Relaxed surfaces of Ga38As33 (P31m)

Miller indices refer to the conventional cell with roughly a = 13.7 Å, c = 9.9 Å. A slab's termination, or an adsorbate's site, needn't be the most stable one. Unless it was free, the lattice is the bulk crystal's, which may come from another functional.

A (10-10) slab (33 As and 38 Ga atoms), relaxed in r2SCAN+rVV10 with the first 24 atoms held:
71
Lattice="9.8529 0 0 0 13.7459 0 0 0 24.1695" pbc="T T F"
As 2.398 0.018 10.832
Ga 6.51 2.28 10.92
As 8.959 2.287 10.932
Ga 3.244 4.556 10.902
As 5.684 4.564 10.94
Ga 2.328 6.873 10.938
Ga 9.793 6.873 10.938
Ga 6.484 9.181 10.935
As 8.924 9.161 10.936
Ga 3.176 11.458 10.934
As 5.63 11.46 10.93
Ga 9.809 0.013 10.969
Ga 3.244 1.127 12.881
As 5.684 1.156 12.907
As 2.367 3.433 12.917
Ga 9.761 3.442 12.931
Ga 6.484 5.722 12.938
As 8.924 5.731 12.921
As 5.684 8.029 12.937
As 2.367 10.306 12.928
Ga 9.761 10.315 12.913
Ga 6.484 12.595 12.906
As 8.924 12.603 12.924
Ga 3.244 8 12.963
As 8.953 2.585 6.648
As 5.673 4.79 6.691
As 2.451 6.998 6.693
As 9.056 9.302 6.683
As 5.783 11.671 6.719
Ga 6.591 2.698 7.364
Ga 3.347 4.878 7.385
Ga 0.139 7.167 7.373
Ga 6.726 9.509 7.356
Ga 9.093 0.484 7.551
Ga 3.539 12.184 7.617
Ga 3.199 0.827 8.649
As 5.656 1.133 8.932
As 2.403 3.222 8.87
Ga 9.804 3.425 8.917
Ga 6.442 5.705 8.875
As 8.898 5.698 8.946
Ga 3.177 7.978 8.893
As 5.653 8.029 8.919
Ga 9.831 10.161 8.85
As 2.423 10.353 8.855
Ga 6.452 12.557 8.9
As 8.923 12.478 9.062
Ga 2.28 13.675 14.782
As 8.915 2.199 14.879
As 5.633 4.538 14.916
As 2.381 6.804 14.95
As 8.994 9.122 14.913
As 5.685 11.4 14.9
Ga 6.48 2.245 14.977
Ga 3.18 4.488 14.994
Ga 9.776 6.803 14.982
Ga 6.54 9.099 14.997
Ga 9.753 13.625 15.019
Ga 3.237 11.318 15.075
Ga 3.615 1.166 16.401
Ga 0.147 3.669 16.443
Ga 6.759 5.995 16.473
Ga 3.483 8.255 16.509
Ga 0.208 10.583 16.504
Ga 6.794 12.834 16.502
As 2.469 3.296 17.016
As 9.086 5.803 17.137
As 5.815 8.121 17.134
As 5.887 1.234 17.151
As 2.518 10.359 17.206
As 9.069 12.664 17.207

A (10-10) slab (33 As and 38 Ga atoms), relaxed in r2SCAN+rVV10 with the first 24 atoms held:
71
Lattice="9.8529 0 0 0 13.7459 0 0 0 24.0155" pbc="T T F"
Ga 3.171 7.84 10.678
As 2.398 3.519 10.919
Ga 3.244 1.19 10.983
As 5.684 1.153 10.971
Ga 9.809 3.403 10.992
Ga 6.486 5.729 10.985
As 8.961 5.699 11.037
As 5.636 8.006 10.966
As 2.398 10.209 10.95
Ga 9.809 10.33 11.014
Ga 6.484 12.589 10.975
As 8.924 12.6 10.991
As 2.398 6.891 12.866
Ga 3.244 11.429 12.935
Ga 2.328 0 12.972
Ga 9.793 0 12.972
Ga 6.484 2.308 12.968
As 8.924 2.288 12.97
Ga 3.176 4.585 12.967
As 5.63 4.587 12.963
Ga 9.809 6.886 13.003
Ga 6.51 9.153 12.953
As 8.959 9.16 12.965
As 5.684 11.437 12.973
As 2.513 3.635 6.746
As 5.788 1.276 6.773
As 9.076 5.903 6.781
As 9.061 12.715 6.765
As 5.467 8.034 6.896
As 2.439 10.063 6.911
Ga 3.462 1.465 7.435
Ga 0.158 10.597 7.438
Ga 6.73 12.884 7.427
Ga 0.2 3.774 7.459
Ga 6.697 6.062 7.459
Ga 3.27 8.033 8.096
Ga 6.523 2.207 8.924
Ga 3.248 4.524 8.889
Ga 6.413 9.098 8.911
Ga 3.142 11.37 8.894
Ga 9.777 13.684 8.931
As 8.983 2.264 8.982
As 5.689 4.521 9.006
Ga 9.417 6.844 8.968
As 8.882 9.181 9.033
As 5.615 11.416 8.978
As 2.382 13.713 8.968
As 2.41 3.375 14.938
As 5.641 7.987 14.938
As 2.354 10.242 14.926
As 8.898 12.565 14.943
Ga 3.215 1.022 15.037
As 5.682 1.13 14.975
Ga 9.785 3.397 15.027
Ga 6.465 5.673 15.013
As 8.929 5.718 14.961
Ga 3.18 7.927 14.979
Ga 9.741 10.269 15.036
Ga 6.451 12.553 15.049
Ga 0.184 0.268 16.494
Ga 6.868 2.537 16.522
Ga 6.638 9.52 16.505
Ga 3.388 11.741 16.498
Ga 3.621 4.65 16.662
Ga 9.744 7.244 16.692
Ga 2.159 6.522 16.789
As 2.475 0.096 17.222
As 9.159 2.399 17.199
As 5.934 4.652 17.21
As 8.931 9.41 17.229
As 5.684 11.604 17.201

A (0001) slab (66 As and 76 Ga atoms), relaxed in r2SCAN+rVV10 with the first 71 atoms held:
142
Lattice="13.7459 0 0 -6.873 11.9043 0 0 0 33.6458" pbc="T T F"
As 4.575 0 13.6
As 11.398 0 13.602
As 1.174 2.034 13.602
As 8.019 1.987 13.566
As -2.287 3.962 13.6
As 4.585 3.966 13.566
As 1.142 5.954 13.566
As 8.015 5.951 13.566
As -2.288 7.938 13.566
As 4.586 7.943 13.6
As -5.699 9.871 13.602
As 1.146 9.917 13.566
Ga 0 0 14.04
Ga 6.884 0 14.403
Ga 6.873 3.968 14.434
Ga 3.431 5.943 14.403
Ga -3.442 5.961 14.403
Ga 0 7.936 14.434
Ga 3.47 1.989 14.45
Ga 10.289 2.011 14.45
Ga -0.013 3.999 14.45
Ga 6.86 7.905 14.45
Ga -3.403 9.916 14.45
Ga 3.416 9.894 14.45
Ga 6.873 3.968 16.823
Ga 0 7.936 16.823
As 6.866 0 16.861
As 3.354 1.915 16.893
As 10.41 1.947 16.893
As -0.018 3.862 16.893
As -3.433 5.947 16.861
As 3.44 5.958 16.861
As 6.855 8.042 16.893
As -3.519 9.989 16.893
As 3.537 9.957 16.893
Ga 1.934 0 17.665
Ga 9.169 0 17.671
Ga -0.967 1.675 17.665
Ga 5.683 1.979 17.739
Ga 9.19 3.932 17.739
Ga 2.288 3.964 17.671
Ga -1.127 5.911 17.739
Ga 5.746 5.993 17.739
Ga -4.585 7.941 17.671
Ga 2.317 7.973 17.739
Ga -1.19 9.925 17.739
Ga 5.906 10.23 17.665
As 2.266 0 20.13
As 9.173 0 20.124
As -1.133 1.962 20.13
As 2.286 3.96 20.124
As -4.587 7.944 20.124
As 5.74 9.942 20.13
As 5.72 1.968 20.178
As 9.182 3.97 20.178
As -1.156 5.937 20.178
As 5.717 5.967 20.178
As 2.309 7.935 20.178
As -1.153 9.937 20.178
Ga 4.561 0 21.005
Ga 11.458 0 20.98
Ga 1.144 1.981 20.98
Ga 8.03 1.971 20.979
Ga -2.28 3.95 21.005
Ga 4.565 3.965 20.979
Ga 1.151 5.936 20.979
Ga 8.024 5.968 20.979
Ga -2.308 7.94 20.979
Ga 4.593 7.955 21.005
Ga -5.729 9.923 20.98
Ga 1.157 9.933 20.979
As 6.959 0.003 6.78
As 10.269 1.917 6.765
As 3.398 2.052 6.765
As 0.046 3.965 6.835
As 3.396 5.876 6.78
As 10.264 6.025 6.78
As 6.951 7.935 6.765
As -3.462 9.882 6.835
As 3.416 9.962 6.835
Ga 6.873 3.968 7.554
Ga 5.585 1.739 7.805
Ga 9.447 3.968 7.805
Ga 5.586 6.198 7.805
Ga 2.812 0.037 7.903
Ga 9.162 0.021 7.864
Ga 12.307 2.417 7.903
Ga 2.31 3.959 7.864
Ga -1.439 5.513 7.907
Ga 2.818 7.902 7.907
Ga 9.147 7.924 7.864
Ga 5.499 9.45 7.903
Ga -1.379 10.393 7.907
As 2.272 0.007 10.305
As 9.165 0.008 10.302
As 5.738 1.991 10.29
As 12.604 1.964 10.305
As 2.297 3.963 10.302
As 9.153 3.974 10.29
As 5.728 5.94 10.29
As -1.145 5.979 10.303
As 2.267 7.923 10.303
As 9.157 7.933 10.302
As -1.122 9.906 10.303
As 5.743 9.933 10.305
Ga 1.157 2.008 11.114
Ga 8.03 1.979 11.124
Ga -2.289 3.973 11.137
Ga 4.572 3.96 11.124
Ga 1.154 5.917 11.119
Ga 8.017 5.965 11.124
Ga -2.326 7.946 11.119
Ga 4.577 7.936 11.137
Ga -5.712 9.898 11.114
Ga 1.172 9.946 11.119
Ga -2.288 11.9 11.137
Ga 4.555 11.902 11.114
As 1.065 5.865 23.443
As -2.326 8.049 23.443
As 1.261 9.894 23.443
As 1.049 2.142 23.488
As 7.945 2.13 23.472
As -2.125 3.963 23.517
As 4.745 3.959 23.472
As 7.929 5.815 23.472
As 4.503 8.083 23.517
As -5.542 9.925 23.488
As 4.494 11.742 23.488
As -2.379 11.763 23.517
Ga 0 0 23.68
Ga 3.423 1.981 23.693
Ga 10.319 1.974 23.693
Ga 3.428 5.942 23.666
Ga -3.441 5.965 23.666
Ga 6.877 7.95 23.693
Ga 0.013 11.902 23.666
Ga 0 7.936 24.161
Ga 6.873 3.968 25.091
Ga 0.052 4.071 25.058
Ga -3.374 9.824 25.058
Ga 3.322 9.914 25.058
Ga 0 7.936 26.74

A (11-20) slab (66 As and 76 Ga atoms), relaxed in r2SCAN+rVV10 with the first 48 atoms held:
142
Lattice="9.8529 0 0 0 23.8086 0 0 0 26.7371" pbc="T T F"
As 8.961 0 11.513
Ga 6.51 11.904 11.549
Ga 6.486 0 11.573
Ga 6.51 3.95 11.581
As 8.959 3.962 11.574
Ga 6.484 7.94 11.553
As 8.924 7.938 11.573
As 8.959 11.904 11.563
Ga 6.484 15.869 11.553
As 8.924 15.871 11.573
As 8.959 19.847 11.574
Ga 6.51 19.859 11.581
As 5.636 1.962 12.728
Ga 3.244 5.911 12.734
As 5.684 5.937 12.705
Ga 3.244 9.925 12.671
As 5.684 9.937 12.708
Ga 3.244 13.884 12.671
As 5.684 13.872 12.708
Ga 3.244 17.898 12.734
As 5.684 17.871 12.705
As 5.636 21.846 12.728
Ga 3.171 1.675 12.894
Ga 3.171 22.134 12.894
As 2.398 3.862 13.843
Ga 9.809 3.999 13.849
Ga 9.809 19.809 13.849
As 2.398 19.946 13.843
Ga 9.399 0 13.861
Ga 2.328 7.936 13.861
Ga 9.793 7.936 13.861
As 2.367 11.904 13.855
Ga 9.761 11.904 13.872
Ga 2.328 15.872 13.861
Ga 9.793 15.872 13.861
Ga 6.486 1.981 15.005
As 8.961 2.034 15.035
Ga 6.484 5.936 15.012
As 8.924 5.954 15.004
Ga 6.484 9.933 15.018
As 8.924 9.917 15.007
Ga 6.484 13.876 15.018
As 8.924 13.892 15.007
Ga 6.484 17.873 15.012
As 8.924 17.855 15.004
Ga 6.486 21.827 15.005
As 8.961 21.775 15.035
Ga 3.171 0 15.795
Ga 9.805 3.925 6.282
Ga 9.805 19.883 6.282
As 2.586 0 6.684
As 2.416 7.49 6.812
As 2.416 16.319 6.812
Ga 1.046 11.904 6.856
Ga 2.024 5.064 7.257
Ga 2.024 18.744 7.257
Ga 0.384 0 7.401
Ga 0.155 7.882 7.498
Ga 0.155 15.927 7.498
As 9.124 2.082 8
As 8.992 5.776 8.041
As 9.169 10.076 7.979
As 9.169 13.733 7.979
As 8.992 18.033 8.041
As 9.124 21.727 8
Ga 6.839 9.96 8.53
Ga 6.839 13.848 8.53
Ga 6.81 1.954 8.558
Ga 6.695 5.95 8.604
Ga 6.695 17.859 8.604
Ga 6.81 21.855 8.558
Ga 2.909 11.904 8.882
Ga 3.038 0 9.012
Ga 3.065 7.919 9.143
Ga 3.065 15.89 9.143
As 5.595 0 9.226
As 5.576 3.923 9.224
As 5.595 7.98 9.186
As 5.552 11.904 9.153
As 5.595 15.829 9.186
As 5.576 19.886 9.224
Ga 3.067 3.925 9.284
Ga 3.067 19.884 9.284
As 2.417 9.943 10.338
As 2.417 13.865 10.338
Ga 9.845 2.02 10.408
Ga 9.778 5.965 10.45
Ga 9.815 9.913 10.428
Ga 9.815 13.896 10.428
Ga 9.778 17.844 10.45
Ga 9.845 21.788 10.408
As 2.426 1.893 10.482
As 2.383 5.965 10.47
As 2.383 17.843 10.47
As 2.426 21.916 10.482
Ga 3.239 3.987 16.107
Ga 3.337 7.962 16.103
Ga 3.221 11.904 16.113
Ga 3.337 15.847 16.103
Ga 3.239 19.822 16.107
As 5.639 0 16.154
As 5.688 3.953 16.199
As 5.763 7.927 16.221
As 5.691 11.904 16.232
As 5.763 15.881 16.221
As 5.688 19.856 16.199
As 2.192 1.928 17.038
As 2.192 21.88 17.038
As 2.254 5.956 17.186
As 2.316 9.893 17.218
As 2.316 13.916 17.218
As 2.254 17.853 17.186
Ga 9.503 5.975 17.427
Ga 9.631 9.926 17.395
Ga 9.631 13.883 17.395
Ga 9.503 17.834 17.427
Ga 9.481 1.99 17.472
Ga 9.481 21.818 17.472
Ga 6.6 3.999 18.543
Ga 6.6 19.81 18.543
Ga 6.528 0 18.552
Ga 3.893 1.895 18.643
Ga 6.668 8.009 18.562
Ga 6.709 11.904 18.634
Ga 6.668 15.8 18.562
Ga 3.893 21.914 18.643
As 8.962 0 18.742
As 9.101 7.953 18.731
As 9.142 11.904 18.714
As 9.101 15.855 18.731
As 9.034 3.981 18.753
Ga 3.914 5.987 18.821
Ga 3.914 17.822 18.821
As 9.034 19.827 18.753
Ga 3.814 10.621 18.989
Ga 3.814 13.187 18.989
As 5.785 1.999 19.893
As 5.904 5.984 19.916
As 5.861 9.908 19.886
As 5.861 13.901 19.886
As 5.904 17.825 19.916
As 5.785 21.81 19.893

A (2-1-11) slab (66 As and 76 Ga atoms), relaxed in r2SCAN+rVV10 with the first 53 atoms held:
142
Lattice="16.9124 0 0 0.154 16.9117 0 0 0 24.9824" pbc="T T F"
As 11.915 11.807 10.431
As 6.128 0.489 10.459
As 3.36 3.33 10.47
As 0.544 6.123 10.459
As 14.677 8.967 10.479
As 9.1 14.595 10.479
Ga 6.801 6.74 10.63
Ga 9.45 3.785 10.924
Ga 3.871 9.416 10.924
Ga 15.191 15.053 10.93
Ga 12.3 0.965 10.987
Ga 1.077 12.291 10.987
As 9.915 1.437 11.405
As 7.123 4.361 11.353
As 4.426 7.083 11.353
As 1.528 9.901 11.405
As 15.604 12.721 11.503
As 12.863 15.487 11.503
Ga 16.039 1.91 11.889
Ga 13.228 4.752 11.884
Ga 10.448 7.564 11.879
Ga 7.659 10.379 11.879
Ga 4.872 13.184 11.884
Ga 2.056 16.021 11.889
As 10.878 5.205 12.326
As 8.103 8.029 12.313
As 5.304 10.83 12.326
As 16.618 16.468 12.338
As 13.698 2.403 12.375
As 2.528 13.675 12.375
Ga 11.216 11.114 12.607
Ga 5.705 0.067 12.832
Ga 2.889 2.863 12.823
Ga 0.119 5.704 12.832
Ga 14.275 8.515 12.831
Ga 8.645 14.197 12.831
As 3.339 0.511 13.275
As 0.542 3.335 13.275
As 14.666 6.151 13.273
As 11.915 8.944 13.319
As 9.052 11.833 13.319
As 6.284 14.609 13.273
Ga 6.714 3.867 13.747
Ga 3.928 6.678 13.747
Ga 9.514 0.99 13.799
Ga 1.077 9.504 13.799
Ga 14.899 12.406 13.888
Ga 12.542 14.786 13.888
Ga 7.097 1.446 14.199
As 4.329 4.289 14.216
Ga 1.511 7.083 14.199
As 15.604 10.025 14.224
As 10.166 15.512 14.224
As 8.59 0.247 7.442
As 0.325 8.587 7.442
As 6.013 3.367 7.512
As 3.421 5.982 7.512
As 14.392 11.469 7.477
As 11.599 14.287 7.477
Ga 16.77 10.967 7.602
Ga 11.12 16.669 7.602
Ga 8.273 2.619 7.707
Ga 2.694 8.249 7.707
Ga 13.968 13.841 7.676
Ga 5.855 5.802 7.904
Ga 14.737 0.874 8.396
Ga 11.997 3.701 8.428
Ga 8.507 6.697 8.402
Ga 6.775 8.446 8.402
Ga 3.81 11.962 8.428
Ga 1.008 14.729 8.396
Ga 12.444 1.37 8.475
As 9.688 4.449 8.468
As 4.537 9.647 8.468
Ga 1.483 12.431 8.475
As 15.619 15.477 8.481
As 16.443 2.321 9.372
Ga 15.961 4.664 9.387
As 13.626 5.219 9.379
As 10.705 7.907 9.35
As 8.005 10.633 9.35
As 5.343 13.578 9.379
Ga 4.809 15.918 9.387
As 2.471 16.421 9.372
Ga 1.857 1.841 9.459
Ga 13.077 7.541 9.465
Ga 10.36 10.266 9.474
Ga 7.66 13.008 9.465
Ga 8.48 0.042 9.898
Ga 5.731 2.886 9.914
Ga 2.938 5.705 9.914
Ga 0.119 8.479 9.898
Ga 14.293 11.336 9.939
Ga 11.465 14.189 9.939
Ga 13.393 2.041 14.837
Ga 10.613 4.889 14.819
Ga 7.776 7.706 14.776
Ga 4.985 10.568 14.819
Ga 2.163 13.374 14.837
Ga 16.338 16.19 14.87
As 10.977 2.466 15.108
As 8.185 5.297 15.103
As 5.371 8.136 15.103
As 2.566 10.954 15.108
As 16.644 13.755 15.117
As 13.906 16.518 15.117
Ga 16.925 2.853 15.64
Ga 14.209 5.593 15.648
Ga 5.722 14.158 15.648
Ga 3.007 16.898 15.64
Ga 11.375 8.482 15.749
Ga 8.585 11.298 15.749
As 16.036 7.252 16.302
As 7.397 15.969 16.302
As 0.617 0.612 16.419
As 4.662 1.622 16.37
As 14.678 3.334 16.437
As 1.664 4.647 16.37
As 11.933 6.179 16.379
As 9.057 8.975 16.35
As 6.287 11.876 16.379
As 3.468 14.647 16.437
Ga 15.183 9.539 16.627
Ga 9.677 15.096 16.627
Ga 3.977 3.941 16.651
Ga 12.284 12.173 17.102
Ga 10.136 1.604 17.201
Ga 7.328 4.485 17.204
Ga 4.552 7.287 17.204
As 12.832 9.842 17.168
Ga 1.696 10.121 17.201
As 9.958 12.742 17.168
Ga 15.801 12.86 17.193
Ga 13.004 15.683 17.193
Ga 6.743 1.113 17.369
Ga 1.175 6.733 17.369
As 16.562 10.824 18.233
As 10.974 16.462 18.233
As 5.29 5.242 18.256
As 13.807 13.682 18.258
As 8.288 2.618 18.421
As 2.693 8.264 18.421
